Relaxed crystal structures

MoO2 (Imm2), relaxed in PBEsol:
{"group": "Imm2", "cell": {"a": 2.796, "b": 14.567, "c": 12.532}, "sites": [["Mo", "4d", 0, 0.1282, 0.145], ["Mo", "4d", 0.5, 0.2649, 0.2565], ["Mo", "4d", 0, 0.4016, 0.3677], ["O", "2a", 0, 0, 0.1463], ["O", "2a", 0, 0, 0.8148], ["O", "4d", 0, 0.1029, -0.0202], ["O", "4d", 0.5, 0.2223, 0.1043], ["O", "4d", 0.5, 0.1267, 0.261], ["O", "4d", 0, 0.3589, 0.2157], ["O", "4d", 0, 0.2616, 0.3724]]}

MoO2 (Pm), relaxed in PBEsol:
{"group": "Pm", "cell": {"a": 9.959, "b": 2.759, "c": 9.573, "beta": 85.99}, "sites": [["Mo", "1a", 0, 0, 0.711], ["Mo", "1b", -0.0026, 0.5, 0.4589], ["Mo", "1a", -0.0094, 0, 0.2028], ["Mo", "1b", 0.256, 0.5, 0.9394], ["Mo", "1a", 0.5059, 0, 0.9586], ["Mo", "1b", 0.7472, 0.5, 0.9813], ["O", "1a", 0.1261, 0, 0.8686], ["O", "1a", 0.8604, 0, 0.8807], ["O", "1b", 0.1226, 0.5, 0.6162], ["O", "1b", 0.8771, 0.5, 0.6359], ["O", "1a", 0.116, 0, 0.3585], ["O", "1a", 0.8742, 0, 0.3855], ["O", "1b", 0.1035, 0.5, 0.1036], ["O", "1b", 0.8574, 0.5, 0.1462], ["O", "1a", 0.3656, 0, 0.8186], ["O", "1a", 0.3301, 0, 0.0711], ["O", "1b", 0.6065, 0.5, 0.8389], ["O", "1b", 0.5721, 0.5, 0.093]]}
